Relaxed surfaces of As2Te2Se (R-3m)

Miller indices refer to the conventional cell with roughly a = 4.0 Å, c = 31.2 Å. A slab's termination, or an adsorbate's site, needn't be the most stable one. Unless it was free, the lattice is the bulk crystal's, which may come from another functional.

A (0001) slab (4 As, 2 Se and 4 Te atoms), relaxed in r2SCAN+rVV10:
10
Lattice="3.954 0 0 -1.977 3.4243 0 0 0 30.6779" pbc="T T F"
Te 0 0 7.117
As 1.977 1.141 8.729
Se 0 2.283 10.399
As 0 0 12.062
Te 1.977 1.141 13.685
Te 0 2.283 16.993
As 0 0 18.616
Se 1.977 1.141 20.279
As 0 2.283 21.949
Te 0 0 23.561
